Relaxed structures: Al0.125Ga0.875As0.8125P0.1875/Al0.1875Ga0.8125As on GaAs(001)

Each layer is strained to the substrate's lattice, and an alloy is one quasirandom cell.

A superlattice of the two layers (Al8As43Ga40P5), relaxed in r2SCAN:
96
Lattice="7.9917 0 0 0 7.9917 0 0 0 33.703" pbc="T T T"
Ga 3.997 3.997 0.689
Ga 7.991 4.007 0.699
Al 0.047 7.977 0.735
Ga 3.948 7.989 0.714
As 2.005 4.002 2.098
As 5.985 4.003 2.115
P 2.008 7.98 2.094
As 5.985 7.982 2.087
Ga 2.002 1.95 3.448
Al 5.988 1.981 3.493
Ga 2.044 6.036 3.483
Ga 5.944 6.008 3.529
As 0.012 1.979 4.874
As 3.981 1.982 4.878
As 0.013 6.01 4.873
P 3.979 6.01 4.878
Ga 3.983 4.042 6.222
Ga 0.009 3.997 6.259
Ga 3.949 7.947 6.271
Ga 0.048 7.988 6.308
As 2.006 4.003 7.655
As 5.984 4.003 7.653
P 2.006 7.983 7.653
As 5.987 7.985 7.653
Ga 2.004 1.952 9.012
Ga 1.997 6.039 9.02
Ga 5.988 1.99 9.062
Ga 5.995 6.002 9.071
As 0.017 1.978 10.459
As 3.979 1.981 10.454
As 0.019 6.015 10.456
As 3.978 6.011 10.453
Ga 0.014 4.005 11.843
Ga 3.982 3.997 11.834
Ga 3.949 -0.001 11.891
Al 0.046 7.983 11.905
As 5.985 4.003 13.241
As 2.006 4.002 13.264
P 2.006 7.983 13.267
As 5.987 7.984 13.261
Ga 2.002 1.954 14.619
Al 5.991 2.001 14.644
Ga 2.047 6.036 14.652
Ga 5.943 5.991 14.682
As 0.005 1.989 16.04
As 3.991 1.993 16.041
As 0.006 6.002 16.036
P 3.988 6.001 16.039
Ga 0.011 4.001 17.439
Ga 3.982 4.042 17.403
Ga 3.996 7.947 17.419
Al 0.001 7.988 17.455
As 2.008 4.007 18.848
As 5.982 4.006 18.827
As 2.007 7.981 18.848
As 5.985 7.983 18.846
Ga 5.98 2.002 20.246
Ga 2.012 1.998 20.252
Ga 2.002 5.995 20.271
Ga 5.99 5.991 20.263
As 3.998 2.001 21.682
As 7.991 2 21.658
As 3.998 5.992 21.687
As 7.99 5.994 21.679
Al 0 0.005 23.08
Ga 3.998 0.002 23.1
Al 0 3.993 23.082
Ga 3.997 3.996 23.102
As 1.993 0.002 24.505
As 6 0.002 24.505
As 1.994 3.995 24.505
As 5.999 3.995 24.505
Ga 2.001 2.001 25.924
Ga 5.992 2 25.923
Ga 2 5.992 25.923
Ga 5.993 5.993 25.921
As -0.001 1.997 27.338
As 3.998 1.999 27.34
As -0.001 5.996 27.338
As 3.998 5.994 27.34
Ga 7.988 3.996 28.75
Al 0.001 0.001 28.75
Ga 3.996 0.002 28.755
Ga 4 3.995 28.756
As 1.995 0.002 30.164
As 5.998 0.001 30.165
As 1.997 3.993 30.161
As 5.996 3.994 30.181
Ga 1.995 2.001 31.583
Ga 5.997 1.99 31.596
Ga 1.999 5.99 31.572
Ga 5.994 6.002 31.589
As 0.007 1.986 33.017
As 3.989 1.992 32.995
As 0.009 6.003 32.994
As 3.987 5.999 32.991
